Relaxed crystal structures

SrLaMgTaO6 (Pc), relaxed in HSE06:
{"group": "Pc", "cell": {"a": 5.618, "b": 5.676, "c": 9.739, "beta": 125.21}, "sites": [["Sr", "2a", 0, 0.2232, 0], ["La", "2a", 0.484, 0.29, 0.4981], ["Mg", "2a", 0.2442, 0.2473, 0.7502], ["Ta", "2a", 0.7446, 0.2463, 0.25], ["O", "2a", -0.0001, 0.4806, 0.7897], ["O", "2a", 0.0701, 0.0455, 0.2927], ["O", "2a", 0.4393, 0.4634, 0.2162], ["O", "2a", 0.5023, 0.0355, 0.7077], ["O", "2a", 0.5669, 0.2719, 0.0075], ["O", "2a", 0.9036, 0.2337, 0.4936]]}

LaMgIO6 (P312), relaxed in HSE06:
{"group": "P312", "cell": {"a": 5.219, "c": 5.136}, "sites": [["La", "1a", 0, 0, 0], ["Mg", "1d", "1/3", "2/3", 0.5], ["I", "1f", "2/3", "1/3", 0.5], ["O", "6l", 0.3832, 0.0292, 0.2927]]}

LaMgMnH6 (F-43m), relaxed in HSE06:
{"group": "F-43m", "cell": {"a": 6.932}, "sites": [["Mn", "4a", 0, 0, 0], ["La", "4c", 0.25, 0.25, 0.25], ["Mg", "4d", 0.75, 0.75, 0.75], ["H", "24f", 0.2387, 0, 0]]}

LaMgSiN3 (Cc), relaxed in HSE06:
{"group": "Cc", "cell": {"a": 10.349, "b": 5.893, "c": 5.274, "beta": 90.33}, "sites": [["La", "4a", 0, 0.293, 0.49], ["Si", "4a", 0.1734, 0.1618, 0.0049], ["Mg", "4a", 0.8173, 0.1722, 0.0103], ["N", "4a", 0.192, 0.0944, 0.3308], ["N", "4a", 0.7906, 0.1571, 0.4007], ["N", "4a", 0.0147, 0.2727, 0.9777]]}

LaMgIO6 (P-31c), relaxed in HSE06:
{"group": "P-31c", "cell": {"a": 5.226, "c": 10.257}, "sites": [["La", "2b", 0, 0, 0], ["Mg", "2c", "1/3", "2/3", 0.25], ["I", "2d", "2/3", "1/3", 0.25], ["O", "12i", 0.3839, 0.0297, 0.1461]]}
